Relaxed structures: Fm-3m ZrC(100) on P6222 NbSi2(10-10)

6 cells of ZrC(100) on 2 of NbSi2(10-10), with [011] along [0001]; the film is strained by −1.2% and −4.1% in the plane and +1.1% along its normal. The learned potential PET-MAD placed the film on the substrate, for up to three pairs of terminations. DFT then relaxed up to 6 Å on each side of the interface, with the rest of the substrate held and the rest of the film rigid, and the same atoms of each slab alone.

The interface (30 C, 18 Nb, 36 Si and 30 Zr atoms), relaxed in r2SCAN+rVV10:
114
Lattice="0 6.5756 0 -9.5691 0 0 0 0 35.84" pbc="T T F"
Si -8.531 0.24 6.521
Si -3.747 0.24 6.521
Si -5.822 4.141 6.526
Si -1.038 4.141 6.526
Si -7.174 2.189 6.926
Si -2.389 2.189 6.926
Nb -8.328 4.4 7.642
Nb -3.543 4.4 7.642
Nb -6.021 6.554 7.644
Nb -1.236 6.554 7.644
Si -9.565 2.189 8.244
Si -4.781 2.189 8.244
Si -5.913 4.407 9.082
Si -1.128 4.407 9.082
Si -8.44 6.552 9.078
Si -3.656 6.552 9.078
Nb -7.176 2.191 9.702
Nb -2.391 2.191 9.702
Si -5.927 0.017 10.348
Si -1.143 0.017 10.348
Si -8.426 4.366 10.345
Si -3.642 4.366 10.345
Si -4.784 2.192 10.965
Si 0.001 2.192 10.965
Nb -8.373 0 11.748
Nb -3.588 0 11.748
Nb -5.981 4.384 11.748
Nb -1.196 4.384 11.748
Si -7.178 2.193 12.472
Si -2.388 2.189 12.473
Si -8.304 4.391 13.197
Si -3.538 4.395 13.182
Si -6.03 6.565 13.18
Si -1.263 6.568 13.198
Nb -9.567 2.192 13.805
Nb -4.782 2.191 13.755
Si -8.29 0.015 14.484
Si -6 4.385 14.535
Si -1.275 4.369 14.485
Si -3.562 6.574 14.54
Si -2.409 2.15 15.038
Si -7.154 2.233 15.036
Nb -5.995 0.043 15.876
Nb -3.569 4.339 15.882
Nb -8.362 4.411 15.948
Nb -1.195 6.547 15.949
Si -4.774 2.183 16.522
Si -9.56 2.19 16.595
Si -8.339 0.16 17.219
Si -1.213 4.219 17.215
Nb -2.551 2.118 17.728
Nb -7 2.265 17.726
Si -6.549 5.096 17.917
Si -2.989 5.854 17.924
C -6.398 2.174 19.794
C -3.136 2.207 19.796
C -6.369 5.461 19.811
C -3.163 5.496 19.817
Zr -4.778 0.562 19.852
Zr -4.755 3.819 19.851
Zr -7.994 0.519 20.027
Zr -1.512 0.529 20.03
C -9.55 2.191 19.955
Zr -8.02 3.853 20.032
Zr -1.538 3.863 20.025
C -9.551 5.479 20.018
C -4.769 0.547 22.173
C -4.763 3.834 22.173
C -7.941 0.545 22.294
C -1.587 0.548 22.279
Zr -9.551 2.191 22.339
Zr -6.354 2.19 22.285
Zr -3.178 2.192 22.284
C -7.945 3.833 22.28
C -1.591 3.836 22.294
Zr -9.551 5.479 22.348
Zr -6.352 5.474 22.281
Zr -3.18 5.483 22.279
Zr -7.956 0.547 24.659
Zr -4.766 0.547 24.659
Zr -1.577 0.547 24.659
C -9.551 2.191 24.659
C -6.361 2.191 24.659
C -3.171 2.191 24.659
Zr -7.956 3.835 24.659
Zr -4.766 3.835 24.659
Zr -1.577 3.835 24.659
C -9.551 5.479 24.659
C -6.361 5.479 24.659
C -3.171 5.479 24.659
C -7.959 0.545 27.045
C -4.77 0.545 27.045
C -1.58 0.545 27.045
Zr -9.552 2.192 27
Zr -6.363 2.192 27
Zr -3.173 2.192 27
C -7.959 3.833 27.045
C -4.77 3.833 27.045
C -1.58 3.833 27.045
Zr -9.552 5.479 27
Zr -6.363 5.479 27
Zr -3.173 5.479 27
Zr -7.958 0.546 29.326
Zr -4.769 0.546 29.326
Zr -1.579 0.546 29.326
Zr -7.958 3.834 29.326
Zr -4.769 3.834 29.326
Zr -1.579 3.834 29.326
C -9.552 2.188 29.41
C -6.363 2.188 29.41
C -3.173 2.188 29.41
C -9.552 5.476 29.41
C -6.363 5.476 29.41
C -3.173 5.476 29.41

The strained slab of Fm-3m ZrC(100) alone (30 C and 30 Zr atoms), relaxed in r2SCAN+rVV10:
60
Lattice="0 6.5756 0 -9.5691 0 0 0 0 23.04" pbc="T T F"
Zr -7.944 0.548 6.838
Zr -4.754 0.548 6.838
Zr -1.564 0.548 6.838
C -9.539 2.19 6.785
C -6.349 2.19 6.785
C -3.159 2.19 6.785
Zr -7.944 3.836 6.838
Zr -4.754 3.836 6.838
Zr -1.564 3.836 6.838
C -9.539 5.478 6.785
C -6.349 5.478 6.785
C -3.159 5.478 6.785
C -7.944 0.548 9.127
C -4.754 0.547 9.127
C -1.564 0.548 9.127
C -7.944 3.835 9.127
C -4.754 3.835 9.127
C -1.564 3.835 9.127
Zr -9.538 2.192 9.154
Zr -6.349 2.192 9.154
Zr -3.159 2.192 9.154
Zr -9.538 5.479 9.154
Zr -6.349 5.479 9.154
Zr -3.159 5.479 9.154
Zr -7.944 0.548 11.521
Zr -4.754 0.548 11.521
Zr -1.564 0.548 11.521
C -9.538 2.192 11.521
C -6.349 2.192 11.521
C -3.159 2.192 11.521
Zr -7.944 3.836 11.521
Zr -4.754 3.836 11.521
Zr -1.564 3.836 11.521
C -9.538 5.479 11.521
C -6.349 5.479 11.521
C -3.159 5.479 11.521
C -7.947 0.546 13.906
C -4.757 0.546 13.906
C -1.568 0.546 13.906
Zr -9.54 2.192 13.861
Zr -6.35 2.192 13.861
Zr -3.161 2.192 13.861
C -7.947 3.834 13.906
C -4.757 3.834 13.906
C -1.568 3.834 13.906
Zr -9.54 5.48 13.861
Zr -6.35 5.48 13.861
Zr -3.161 5.48 13.861
Zr -7.946 0.547 16.187
Zr -4.756 0.547 16.187
Zr -1.567 0.547 16.187
Zr -7.946 3.834 16.187
Zr -4.756 3.834 16.187
Zr -1.567 3.834 16.187
C -9.54 2.189 16.272
C -6.35 2.189 16.272
C -3.161 2.189 16.272
C -9.54 5.477 16.272
C -6.35 5.477 16.272
C -3.161 5.477 16.272

The interface (30 C, 18 Nb, 36 Si and 30 Zr atoms), relaxed in r2SCAN+rVV10:
114
Lattice="0 6.5756 0 -9.5691 0 0 0 0 36" pbc="T T F"
Si -7.172 2.194 6.57
Si -2.387 2.194 6.57
Nb -8.309 4.39 7.246
Nb -3.525 4.39 7.246
Nb -6.044 6.571 7.245
Nb -1.26 6.571 7.245
Si -9.568 2.194 7.916
Si -4.783 2.194 7.916
Si -8.438 0.041 8.489
Si -3.653 0.041 8.489
Si -5.92 4.344 8.492
Si -1.136 4.344 8.492
Nb -7.179 2.193 9.299
Nb -2.395 2.193 9.299
Si -8.43 4.407 9.88
Si -3.645 4.407 9.88
Si -5.922 6.554 9.88
Si -1.138 6.554 9.88
Si -4.787 2.191 10.531
Si -0.003 2.191 10.531
Nb -8.374 0 11.322
Nb -3.589 0 11.322
Nb -5.98 4.386 11.321
Nb -1.195 4.386 11.321
Si -7.177 2.192 12.058
Si -2.392 2.192 12.058
Si -6.037 0 12.716
Si -1.253 0 12.716
Si -8.316 4.384 12.716
Si -3.532 4.384 12.716
Nb -4.786 2.193 13.368
Nb -0.001 2.193 13.418
Si -6.036 4.402 14.025
Si -1.275 4.386 14.023
Si -8.296 6.575 14.022
Si -3.535 6.559 14.024
Si -7.184 2.206 14.663
Si -2.388 2.18 14.663
Nb -5.963 0.022 15.463
Nb -8.396 4.411 15.47
Nb -3.61 4.364 15.462
Nb -1.178 6.551 15.469
Si -4.786 2.193 16.088
Si -0.004 2.194 16.197
Si -3.528 0.146 16.689
Si -8.295 0.194 16.699
Si -6.045 4.24 16.689
Si -1.279 4.195 16.702
Nb -2.215 2.039 17.712
Nb -7.362 2.35 17.711
Si -4.793 5.488 18.149
Si -8.302 5.07 18.262
Si -1.282 5.899 18.263
Si -4.79 2.196 18.474
C -7.947 2.195 19.922
C -1.637 2.199 19.923
C -4.792 5.485 20.038
Zr -9.526 0.598 20.102
Zr -0.059 3.796 20.102
C -7.958 5.478 20.095
C -1.627 5.491 20.095
Zr -3.197 0.546 20.204
Zr -6.384 0.551 20.168
Zr -6.387 3.849 20.203
Zr -3.2 3.844 20.166
C -4.792 2.198 20.304
C -6.395 0.548 22.443
C -0.006 0.561 22.42
C -3.191 3.847 22.442
C -0.01 3.834 22.42
C -3.183 0.551 22.459
Zr -7.99 2.201 22.487
Zr -4.793 2.198 22.51
Zr -1.596 2.194 22.487
C -6.402 3.844 22.459
Zr -7.994 5.479 22.47
Zr -4.793 5.485 22.517
Zr -1.591 5.492 22.471
Zr -6.388 0.554 24.846
Zr -3.198 0.554 24.846
Zr -0.008 0.554 24.846
C -7.982 2.197 24.846
C -4.793 2.197 24.846
C -1.603 2.197 24.846
Zr -6.388 3.841 24.846
Zr -3.198 3.841 24.846
Zr -0.008 3.841 24.846
C -7.982 5.485 24.846
C -4.793 5.485 24.846
C -1.603 5.485 24.846
C -6.391 0.552 27.232
C -3.201 0.552 27.232
C -0.012 0.552 27.232
Zr -7.984 2.198 27.187
Zr -4.794 2.198 27.187
Zr -1.605 2.198 27.187
C -6.391 3.84 27.232
C -3.201 3.84 27.232
C -0.012 3.84 27.232
Zr -7.984 5.486 27.187
Zr -4.794 5.486 27.187
Zr -1.605 5.486 27.187
Zr -6.39 0.552 29.513
Zr -3.2 0.552 29.513
Zr -0.011 0.552 29.513
Zr -6.39 3.84 29.513
Zr -3.2 3.84 29.513
Zr -0.011 3.84 29.513
C -7.984 2.195 29.597
C -4.794 2.195 29.597
C -1.605 2.195 29.597
C -7.984 5.483 29.597
C -4.794 5.483 29.597
C -1.605 5.483 29.597

The interface (30 C, 18 Nb, 36 Si and 30 Zr atoms), relaxed in r2SCAN+rVV10:
114
Lattice="0 6.5756 0 -9.5691 0 0 0 0 35.84" pbc="T T F"
Nb -4.788 2.188 6.603
Nb -0.004 2.188 6.603
Si -5.918 4.39 7.007
Si -1.134 4.39 7.007
Si -8.439 6.562 6.998
Si -3.654 6.562 6.998
Si -7.18 2.19 7.638
Si -2.395 2.19 7.638
Nb -5.964 0.016 8.428
Nb -1.18 0.016 8.428
Nb -8.388 4.37 8.426
Nb -3.604 4.37 8.426
Si -9.566 2.193 9.224
Si -4.781 2.193 9.224
Si -8.412 0.003 9.8
Si -3.627 0.003 9.8
Si -5.942 4.379 9.799
Si -1.157 4.379 9.799
Nb -7.178 2.191 10.507
Nb -2.394 2.191 10.507
Si -8.435 4.39 11.125
Si -3.65 4.39 11.125
Si -5.918 6.57 11.129
Si -1.133 6.57 11.129
Si -4.785 2.192 11.792
Si 0 2.192 11.792
Nb -8.373 0 12.547
Nb -3.588 0 12.547
Nb -5.981 4.384 12.547
Nb -1.196 4.384 12.547
Si -7.177 2.192 13.315
Si -2.392 2.192 13.274
Si -1.236 0 13.932
Si -3.549 4.383 13.932
Si -8.326 4.385 14.005
Si -6.029 6.574 14.005
Nb -9.561 2.18 14.6
Nb -4.792 2.203 14.598
Si -3.501 0.012 15.214
Si -1.284 4.371 15.214
Si -6.091 4.412 15.303
Si -8.262 6.547 15.303
Si -2.393 2.191 15.889
Si -7.176 2.192 16.004
Nb -3.664 4.486 16.569
Nb -1.122 6.472 16.569
Nb -8.371 4.445 16.911
Nb -5.985 6.512 16.916
Si -4.638 2.142 17.193
Si -0.147 2.24 17.195
Si -3.064 0.391 18.009
Si -1.721 3.991 18.009
Si -8.54 0.337 18.082
Si -5.819 4.043 18.081
C -2.458 0.547 19.843
C -2.335 3.832 19.841
C -5.595 0.526 19.945
Zr -7.181 2.19 19.883
C -8.766 3.854 19.946
C -8.764 0.548 19.973
Zr -4.015 2.18 20.01
Zr -0.778 2.199 20.011
C -5.598 3.83 19.973
Zr -7.181 5.477 20.017
Zr -4.038 5.456 20.014
Zr -0.754 5.5 20.016
Zr -2.407 0.541 22.331
Zr -8.77 0.552 22.325
Zr -5.598 0.551 22.333
C -7.181 2.19 22.256
C -3.991 2.192 22.266
C -0.801 2.187 22.266
Zr -8.765 3.828 22.332
Zr -5.591 3.827 22.325
Zr -2.386 3.838 22.331
C -7.181 5.477 22.303
C -3.987 5.471 22.287
C -0.806 5.484 22.288
C -8.776 0.546 24.685
C -5.586 0.546 24.685
C -2.397 0.546 24.685
Zr -7.181 2.19 24.685
Zr -3.991 2.19 24.685
Zr -0.802 2.19 24.685
C -8.776 3.834 24.685
C -5.586 3.834 24.685
C -2.397 3.834 24.685
Zr -7.181 5.478 24.685
Zr -3.991 5.478 24.685
Zr -0.802 5.478 24.685
Zr -8.777 0.546 27.026
Zr -5.588 0.546 27.026
Zr -2.398 0.546 27.026
Zr -8.777 3.834 27.026
Zr -5.588 3.834 27.026
Zr -2.398 3.834 27.026
C -7.185 2.188 27.07
C -3.995 2.188 27.07
C -0.805 2.188 27.07
C -7.185 5.476 27.07
C -3.995 5.476 27.07
C -0.805 5.476 27.07
C -8.777 0.543 29.436
C -5.588 0.543 29.436
C -2.398 0.543 29.436
Zr -7.183 2.189 29.352
Zr -3.994 2.189 29.352
Zr -0.804 2.189 29.352
C -8.777 3.831 29.436
C -5.588 3.831 29.436
C -2.398 3.831 29.436
Zr -7.183 5.476 29.352
Zr -3.994 5.476 29.352
Zr -0.804 5.476 29.352
